Relaxed structures: F-43m GaP(100) on Pnma Ba3GeO(010)

4 cells of GaP(100) on 1 of Ba3GeO(010), with [01-1] along [001]; the film is strained by −1.3% and −2.3% in the plane and +1.7% along its normal. The learned potential PET-MAD placed the film on the substrate, for up to three pairs of terminations. DFT then relaxed up to 6 Å on each side of the interface, with the rest of the substrate held and the rest of the film rigid, and the same atoms of each slab alone.

The interface (30 Ba, 28 Ga, 10 Ge, 10 O and 28 P atoms), relaxed in r2SCAN+rVV10:
106
Lattice="7.5074 0 0 0 7.5859 0 0 0 60.48" pbc="T T F"
Ba 5.199 1.669 7.542
O 4.145 3.684 7.48
Ba 5.694 5.381 7.65
Ba 2.91 3.92 9.62
Ba 0.664 0.147 9.801
Ge 7.208 3.423 9.778
Ge 3.862 7.307 9.877
Ba 5.333 1.646 12.032
Ba 5.843 5.399 12.008
O 0.057 7.572 12.362
O 3.684 3.782 12.457
Ba 1.61 2.164 12.853
Ba 2.143 5.957 12.853
Ge 3.682 0.236 15.125
Ba 4.296 3.687 15.125
Ge 0.071 4.029 15.125
Ba 6.965 7.48 15.125
Ba 1.61 2.164 17.398
Ba 2.143 5.957 17.398
O 0 0 17.8
O 3.754 3.793 17.8
Ba 5.364 1.629 18.203
Ba 5.897 5.422 18.203
Ba 0.542 0.106 20.476
Ge 7.436 3.557 20.476
Ba 3.212 3.899 20.476
Ge 3.825 7.35 20.476
Ba 5.364 1.629 22.748
Ba 5.897 5.422 22.748
O 0 0 23.151
O 3.754 3.793 23.151
Ba 1.61 2.164 23.553
Ba 2.143 5.957 23.553
Ge 3.682 0.236 25.826
Ba 4.296 3.687 25.826
Ge 0.071 4.029 25.826
Ba 6.965 7.48 25.826
Ba 1.61 2.164 28.099
Ba 2.143 5.957 28.099
O 3.777 3.863 28.396
O 7.47 0.077 28.489
Ba 5.395 1.818 28.839
Ba 5.802 5.607 28.831
Ge 0.059 3.721 30.714
Ge 3.644 7.509 30.775
Ba 0.327 0.204 31.272
Ba 3.361 4.015 31.391
O 4.205 3.49 33.615
Ba 6.795 4.223 33.945
Ba 3.91 0.649 34.003
Ga 7.296 7.55 34.955
Ga 3.734 3.495 35.389
P 1.578 3.052 36.002
P 1.799 6.796 35.97
P 5.413 6.563 36.124
P 5.697 2.81 36.361
Ga 1.736 1.1 37.426
Ga 1.708 4.947 37.467
Ga 5.447 0.861 37.624
Ga 5.576 4.797 37.665
P 3.549 1.014 38.941
P 7.396 1.012 38.914
P 3.595 4.833 38.916
P 7.447 4.847 39
Ga 3.614 2.935 40.303
Ga 7.382 2.909 40.312
Ga 3.605 6.706 40.319
Ga 7.393 6.744 40.338
P 1.745 2.926 41.713
P 5.499 2.926 41.713
P 1.745 6.719 41.713
P 5.499 6.719 41.713
Ga 1.745 1.029 43.088
Ga 5.499 1.029 43.088
Ga 1.745 4.822 43.088
Ga 5.499 4.822 43.088
P 3.622 1.029 44.477
P 7.376 1.029 44.477
P 3.622 4.822 44.477
P 7.376 4.822 44.477
Ga 3.622 2.926 45.852
Ga 7.376 2.926 45.852
Ga 3.622 6.719 45.852
Ga 7.376 6.719 45.852
P 1.745 2.926 47.241
P 5.499 2.926 47.241
P 1.745 6.719 47.241
P 5.499 6.719 47.241
Ga 1.749 1.029 48.618
Ga 5.501 1.03 48.607
Ga 1.747 4.823 48.607
Ga 5.503 4.822 48.618
P 3.631 1.026 49.994
P 7.371 1.03 49.992
P 3.617 4.823 49.992
P 7.385 4.819 49.994
Ga 3.622 2.925 51.388
Ga 7.376 2.925 51.392
Ga 3.622 6.718 51.392
Ga 7.375 6.718 51.388
P 1.746 2.653 52.864
P 5.497 3.2 52.865
P 5.5 6.446 52.864
P 1.744 6.993 52.865
Ga 5.498 1.03 53.006
Ga 1.745 4.823 53.006

The strained slab of F-43m GaP(100) alone (28 Ga and 28 P atoms), relaxed in r2SCAN+rVV10:
56
Lattice="7.5074 0 0 0 7.5859 0 0 0 30.24" pbc="T T F"
Ga 3.606 3.006 6.519
Ga 7.36 6.798 6.519
P 1.425 3.006 6.727
P 5.786 3.006 6.726
P 2.032 6.799 6.726
P 5.179 6.799 6.726
Ga 1.729 1.11 8.193
Ga 5.482 1.11 8.193
Ga 1.729 4.903 8.193
Ga 5.482 4.903 8.193
P 3.606 1.115 9.602
P 7.359 1.103 9.602
P 3.606 4.896 9.602
P 7.359 4.908 9.602
Ga 3.606 3.006 10.98
Ga 7.359 3.006 10.972
Ga 3.606 6.799 10.972
Ga 7.359 6.799 10.98
P 1.729 3.004 12.367
P 5.482 3.004 12.367
P 1.729 6.797 12.367
P 5.482 6.797 12.367
Ga 1.729 1.108 13.741
Ga 5.483 1.108 13.741
Ga 1.729 4.901 13.741
Ga 5.483 4.901 13.741
P 3.606 1.108 15.131
P 7.359 1.108 15.131
P 3.606 4.901 15.131
P 7.359 4.901 15.131
Ga 3.606 3.005 16.505
Ga 7.36 3.005 16.505
Ga 3.606 6.797 16.505
Ga 7.36 6.797 16.505
P 1.729 3.004 17.895
P 5.482 3.004 17.895
P 1.729 6.797 17.895
P 5.482 6.797 17.895
Ga 1.733 1.108 19.272
Ga 5.484 1.108 19.261
Ga 1.731 4.901 19.261
Ga 5.487 4.901 19.272
P 3.614 1.105 20.647
P 7.355 1.109 20.645
P 3.601 4.902 20.645
P 7.368 4.898 20.647
Ga 3.605 3.004 22.041
Ga 7.359 3.004 22.045
Ga 3.606 6.797 22.045
Ga 7.359 6.797 22.041
P 1.73 2.732 23.518
P 5.481 3.279 23.518
P 5.483 6.525 23.518
P 1.727 7.072 23.518
Ga 5.482 1.109 23.66
Ga 1.728 4.902 23.66

The interface (30 Ba, 28 Ga, 10 Ge, 10 O and 28 P atoms), relaxed in r2SCAN+rVV10:
106
Lattice="7.5074 0 0 0 7.5859 0 0 0 60.48" pbc="T T F"
O 4.145 3.684 6.747
Ba 5.199 1.669 6.809
Ba 5.694 5.381 6.916
Ba 2.91 3.92 8.887
Ge 7.208 3.423 9.044
Ba 0.664 0.147 9.067
Ge 3.862 7.307 9.143
Ba 5.333 1.646 11.299
Ba 5.843 5.399 11.274
O 0.057 7.572 11.629
O 3.684 3.782 11.723
Ba 1.61 2.164 12.119
Ba 2.143 5.957 12.119
Ge 3.682 0.236 14.392
Ba 4.296 3.687 14.392
Ge 0.071 4.029 14.392
Ba 6.965 7.48 14.392
Ba 1.61 2.164 16.664
Ba 2.143 5.957 16.664
O 0 0 17.067
O 3.754 3.793 17.067
Ba 5.364 1.629 17.47
Ba 5.897 5.422 17.47
Ba 0.542 0.106 19.742
Ge 7.436 3.557 19.742
Ba 3.212 3.899 19.742
Ge 3.825 7.35 19.742
Ba 5.364 1.629 22.015
Ba 5.897 5.422 22.015
O 0 0 22.417
O 3.754 3.793 22.417
Ba 1.61 2.164 22.82
Ba 2.143 5.957 22.82
Ge 3.682 0.236 25.093
Ba 4.296 3.687 25.093
Ge 0.071 4.029 25.093
Ba 6.965 7.48 25.093
Ba 1.61 2.164 27.365
Ba 2.143 5.957 27.365
O 3.77 3.871 27.726
O 7.498 0.075 27.758
Ba 5.428 1.83 28.095
Ba 5.809 5.631 28.08
Ge 0.07 3.721 29.947
Ge 3.676 7.516 29.979
Ba 0.395 0.175 30.565
Ba 3.385 4.021 30.607
Ba 4.251 0.721 33.035
O 4.438 3.5 32.997
Ba 6.974 4.263 33.021
P 7.304 7.48 33.847
P 3.089 3.682 33.943
Ga 3.348 5.86 35.211
Ga 7.189 1.868 35.274
Ga 3.315 2.32 35.795
Ga 7.147 6.258 35.761
P 5.322 1.863 36.83
P 5.181 5.664 36.824
P 1.395 1.894 36.934
P 1.589 5.687 36.852
Ga 5.301 3.788 38.236
Ga 5.217 7.557 38.247
Ga 1.455 3.823 38.284
Ga 1.541 7.563 38.287
P 3.387 3.782 39.629
P 7.125 7.572 39.638
P 7.12 3.79 39.698
P 3.389 7.578 39.699
Ga 3.378 1.887 41.04
Ga 7.132 1.887 41.04
Ga 3.378 5.679 41.04
Ga 7.132 5.679 41.04
P 1.501 1.886 42.43
P 5.255 1.886 42.43
P 1.501 5.679 42.43
P 5.255 5.679 42.43
Ga 1.502 3.783 43.804
Ga 5.255 3.783 43.804
Ga 1.502 7.576 43.804
Ga 5.255 7.576 43.804
P 3.378 3.783 45.194
P 7.132 3.783 45.194
P 3.378 7.576 45.194
P 7.132 7.576 45.194
Ga 3.378 1.887 46.568
Ga 7.132 1.887 46.568
Ga 3.378 5.679 46.568
Ga 7.132 5.679 46.568
P 1.501 1.885 47.937
P 5.254 5.678 47.937
P 5.255 1.884 47.964
P 1.501 5.677 47.964
Ga 1.501 0.013 49.321
Ga 1.502 3.756 49.323
Ga 5.255 3.806 49.321
Ga 5.255 7.549 49.323
P 3.378 3.78 50.731
P 7.13 3.783 50.73
P 3.377 7.576 50.73
P 7.132 7.573 50.731
Ga 3.813 1.884 52.043
Ga 6.694 1.885 52.036
Ga 0.059 5.676 52.043
Ga 2.94 5.678 52.036
P 5.257 1.875 53.747
P 1.504 5.668 53.747

The strained slab of F-43m GaP(100) alone (28 Ga and 28 P atoms), relaxed in r2SCAN+rVV10:
56
Lattice="7.5074 0 0 0 7.5859 0 0 0 33.6" pbc="T T F"
P 7.063 0.046 6.846
P 3.31 3.839 6.846
Ga 7.151 1.477 8.543
Ga 3.397 2.407 8.542
Ga 3.398 5.27 8.543
Ga 7.151 6.2 8.542
P 1.521 1.932 9.871
P 5.274 1.95 9.871
P 1.52 5.743 9.871
P 5.275 5.725 9.871
Ga 1.532 0.045 11.272
Ga 5.252 0.045 11.255
Ga 1.498 3.838 11.255
Ga 5.286 3.837 11.272
P 7.143 0.044 12.648
P 3.389 3.837 12.648
P 3.397 0.044 12.662
P 7.15 3.837 12.662
Ga 3.394 1.94 14.029
Ga 7.148 1.94 14.029
Ga 3.394 5.733 14.029
Ga 7.148 5.733 14.029
P 1.517 1.94 15.418
P 5.271 1.94 15.418
P 1.517 5.733 15.418
P 5.271 5.733 15.418
Ga 1.517 0.044 16.793
Ga 5.271 0.044 16.793
Ga 1.517 3.837 16.793
Ga 5.271 3.837 16.793
P 3.394 0.043 18.182
P 7.148 0.043 18.182
P 3.394 3.837 18.182
P 7.148 3.837 18.182
Ga 3.394 1.94 19.557
Ga 7.148 1.94 19.557
Ga 3.394 5.733 19.557
Ga 7.148 5.733 19.557
P 1.516 1.938 20.925
P 5.27 5.731 20.925
P 5.27 1.938 20.953
P 1.517 5.731 20.953
Ga 5.271 0.017 22.311
Ga 1.517 0.066 22.31
Ga 1.517 3.81 22.311
Ga 5.27 3.859 22.31
P 3.392 0.044 23.719
P 7.147 0.041 23.72
P 3.394 3.834 23.72
P 7.146 3.837 23.719
Ga 3.829 1.937 25.032
Ga 6.71 1.939 25.025
Ga 0.075 5.73 25.032
Ga 2.956 5.732 25.025
P 5.273 1.928 26.735
P 1.519 5.721 26.735
